Relaxed structures from a DFT study of an O vacancy near the interface of HfO2/SiO2 on Si0.75Ge0.25(001) strained to Si

They can include metastable forms and reference structures, such as a clean host or a free molecule. Learned potentials proposed many of the starting structures, and made any amorphous part.

A reaction's end (Ge22H5Hf33O129Si100, charge +1), relaxed in HSE06:
289
Lattice="10.8885 0 0 0 10.8885 0 1.0626 -0.3853 38.1647" pbc="T T T"
O 2.845 2.734 0.118
Si 4.046 3.832 0.243
O 8.315 8.111 0.174
Si 9.478 9.245 0.226
Si 1.595 1.72 0.339
Si 1.998 7.04 0.302
Si 4.069 9.369 0.304
Si 7.204 6.96 0.42
Si 7.495 1.776 0.507
Si 9.131 3.538 0.516
Si 0.244 8.11 1.519
Ge 2.821 0.031 1.566
Si 5.672 2.745 1.632
Si 3.064 5.48 1.646
Si 8.509 0.023 1.651
Ge 5.582 8.151 1.652
Ge 0.06 2.717 1.781
Ge 8.295 5.36 1.755
Si 4.292 1.345 2.957
Ge 1.553 4.181 3.003
Si 9.809 6.757 2.975
Si 1.516 9.491 2.991
Ge 7.016 9.584 2.984
Si 4.33 6.77 3.127
Si 9.762 1.256 3.194
Si 6.91 4.059 3.156
Si 5.608 0.007 4.387
Ge 2.925 2.705 4.368
Si 8.343 2.679 4.44
Si 0.197 5.47 4.444
Ge 8.398 8.125 4.357
Si 2.909 8.166 4.382
Si 5.644 5.438 4.533
Si 0.254 10.806 4.491
Si 1.588 1.333 5.819
Si 6.972 1.33 5.762
Si 4.25 4.07 5.799
Si 9.733 4.059 5.79
Si 1.562 6.816 5.761
Si 7.039 6.795 5.837
Si 4.284 9.511 5.78
Si 9.734 9.478 5.79
Ge 8.347 -0.036 7.148
Si 2.968 0.004 7.177
Si 0.206 2.696 7.17
Ge 5.604 2.675 7.151
Ge 2.898 5.448 7.172
Si 8.409 5.434 7.179
Ge 11.06 8.097 7.18
Si 5.654 8.158 7.177
Si 9.733 1.33 8.531
Ge 6.993 4.078 8.54
Ge 1.564 9.522 8.54
Si 4.299 1.325 8.604
Si 1.538 4.069 8.561
Si 9.722 6.746 8.62
Si 4.313 6.784 8.553
Si 7.004 9.493 8.578
Si 11.03 -0.047 9.906
Si 2.947 2.754 9.9
Si 5.628 5.426 9.942
Si 5.696 -0.016 9.961
Ge 8.349 2.656 9.951
Si 11.089 5.392 9.98
Ge 2.951 8.136 9.962
Si 8.36 8.139 9.952
Si 1.544 1.352 11.115
Si 9.681 4.051 11.31
Si 1.557 6.766 11.344
Si 6.981 6.781 11.283
Si 4.353 9.524 11.301
Si 7.024 1.296 11.424
Si 4.314 4.063 11.352
Si 9.7 9.499 11.358
Ge 2.936 0.089 12.517
Ge 11.026 2.548 12.555
Ge 8.32 5.431 12.704
Si 2.979 5.474 12.695
Ge 5.664 8.135 12.73
Si 11.09 8.145 12.7
Si 8.371 -0.079 12.832
Si 5.67 2.691 12.763
Ge 1.507 4.021 13.839
Si 1.653 9.565 13.898
Si 4.302 1.286 14.081
Si 9.725 6.816 14.084
Si 9.828 1.205 14.172
Si 6.999 4.034 14.172
Si 4.245 6.835 14.171
Ge 7.012 9.467 14.314
Si 2.695 2.546 15.189
Si 10.904 5.178 15.223
Si 8.733 2.903 15.346
Si 3.292 8.704 15.315
Si 5.834 5.689 15.447
Si 5.061 10.362 15.393
Si 0.549 -0.05 15.52
Si 8.198 7.798 15.602
O 9.824 4.056 15.791
O 7.053 6.681 15.874
O 1.688 1.281 15.975
H 0.812 5.772 16.314
O 3.006 3.39 16.535
O 8.197 2.169 16.699
H 5.294 -0.107 16.805
O 2.478 8.63 16.779
H 1.905 1.309 16.94
O 5.083 5.386 16.864
O 8.787 8.123 17.099
Si 1.252 9.455 17.486
O 6.474 3.56 18.014
Si 2.553 3.484 18.091
O 10.049 6.019 18.139
Si 7.869 2.755 18.172
O 1.058 4.102 18.232
O 11.098 8.444 18.175
Si 5.319 4.653 18.275
Si 9.726 7.595 18.319
O 2.506 1.919 18.528
O 9.215 3.569 18.611
O 1.887 10.375 18.662
O 3.831 4.187 18.791
Si 10.477 4.596 18.811
O 7.473 1.565 19.155
O 5.94 5.581 19.435
Si 1.996 0.808 19.609
O 9.019 7.835 19.772
O 11.395 1.303 20.004
O 6.639 10.121 20.123
Si 7.515 0.578 20.422
O 10.693 4.806 20.375
O 9.106 0.272 20.61
O 2.912 0.658 20.907
Si 6.376 5.22 20.962
Si 10.364 1.062 21.21
O 7.811 4.552 21.22
Si 9.18 8.037 21.383
Hf 5.975 8.835 21.456
O 5.262 4.202 21.581
O 6.378 6.697 21.64
O 7.055 1.243 21.804
O 3.224 5.796 21.806
O 10.347 8.985 21.775
O 10.018 2.45 22.036
Hf 9.69 4.501 21.997
O 4.13 8.255 21.965
O 9.287 6.612 22.201
O 7.837 8.608 22.193
O 2.845 3.179 22.279
Si 3.866 4.409 22.334
O 1.544 7.747 22.291
O 11.058 0.321 22.468
Si 3.005 7.23 22.505
O 5.383 10.297 22.729
Hf 3.123 1.08 22.871
O 11.266 4.834 23.3
Hf 0.697 9.271 23.285
O 2.595 10.012 23.387
Hf 7.562 6.684 23.486
Hf 6.562 0.874 23.691
O 4.856 1.951 23.718
O 1.594 1.854 23.855
O 3.819 4.636 23.985
O 6.459 5.05 23.965
Hf 10.435 1.576 24.107
O 8.843 4.901 24.083
O 8.403 2.011 24.156
O 3.342 7.261 24.175
O 5.862 7.651 24.182
Hf 1.834 3.863 24.334
Hf 4.421 9.246 24.298
O 11.458 7.859 24.809
O 10.644 -0.245 24.878
Hf 10.413 6.066 24.886
O 8.723 7.472 24.936
O 6.215 10.179 25.046
Hf 5.029 5.949 25.135
O 3.705 0.332 25.232
Hf 7.481 3.638 25.164
O 11.002 3.083 25.407
O 1.365 5.511 25.605
O 6.556 1.709 25.667
Hf 4.516 2.203 25.86
O 2.701 3.034 26.041
O 5.565 4.031 26.061
Hf 2.146 7.339 26.171
O 3.699 8.791 26.187
O 6.689 6.287 26.467
O 3.742 6.047 26.652
O 8.606 9.789 26.672
O 9.779 6.017 26.757
Hf 6.82 -0.233 26.915
Hf 8.294 7.601 26.942
Hf 10.524 10.452 26.945
O 1.456 0.793 27.011
O 1.272 9.139 27.031
O 7.972 3.772 27.055
Hf 3.012 10.486 27.085
O 9.926 1.478 27.194
Hf 0.929 2.728 27.322
O 4.686 0.918 27.501
O 6.509 8.835 27.716
Hf 6.501 4.938 28.044
O 1.934 6.917 28.22
O 9.962 7.945 28.182
O 7.254 1.159 28.327
O 10.376 3.932 28.352
Hf 8.864 2.516 28.535
O 2.237 3.797 28.473
O 4.904 3.694 28.607
Hf 3.369 5.483 28.646
O 8.012 6.191 28.692
Hf 9.945 5.872 28.909
O 5.209 6.411 28.99
O 2.76 9.73 29.041
O 10.616 10.343 29.017
Hf 0.819 8.523 29.137
Hf 5.59 1.902 29.352
O 0.914 1.883 29.509
O 7.29 3.482 29.559
Hf 5.768 8.343 29.551
O 5.404 10.491 29.791
O 3.729 1.52 30.049
O 11.059 6.943 30.268
O 9.257 1.88 30.417
Hf 2.351 2.979 30.358
O 2.895 5.112 30.527
O 7.375 8.213 30.537
Hf 10.886 0.495 30.737
Hf 3.617 10.378 30.683
O 9.537 4.654 30.913
O 0.877 9.365 31.042
O 4.418 8.494 31.056
O 5.85 2.504 31.397
Hf 7.921 3.246 31.556
O 1.94 0.852 31.751
O 1.061 3.694 31.816
Si 10.579 4.498 32.127
Si 7.71 8.412 32.102
O 3.507 3.393 32.216
O 7.07 4.926 32.247
Hf 11.155 7.87 32.307
O 9.875 0.107 32.429
O 2.397 7.219 32.417
O 9.168 7.85 32.362
O 7.463 9.958 32.473
Hf 2.515 5.193 32.613
Si 4.825 2.601 32.667
O 7.81 1.712 32.79
O 11.238 5.815 32.772
O 6.506 7.595 32.921
O 3.205 9.842 32.852
O 4.244 1.119 33.021
Si 8.408 0.252 33.08
Si 2.735 0.476 33.141
O 4.73 5.957 33.102
Hf 4.053 7.957 33.126
O 9.776 3.583 33.236
Si 6.378 5.945 33.254
O 5.421 3.302 34.013
O 11.182 8.706 34.106
O 1.915 0.782 34.459
O 2.441 5.195 34.572
O 8.266 0.06 34.701
O 7.184 5.841 34.668
Si 9.984 3.421 34.894
O 3.419 7.602 34.981
O 11.509 2.874 35.246
O 8.8 2.484 35.429
O 9.626 4.892 35.441
O 9.262 7.446 35.422
O 3.486 2.514 35.502
Si 5.109 2.771 35.538
Si 10.757 8.118 35.537
Si 1.953 1.942 35.598
Si 8.484 6.044 35.629
Si 2.445 6.438 35.599
Si 7.809 1.225 35.717
O 6.198 1.55 35.662
O 11.83 6.966 35.89
O 5.439 3.747 36.806
O 10.81 9.177 36.8
O 1.865 1.236 37.054
O 2.848 5.855 37.068
O 7.866 5.966 37.129
O 8.115 0.759 37.225
H 5.79 9.56 37.269
H 10.688 3.589 37.363
O 4.012 7.895 38
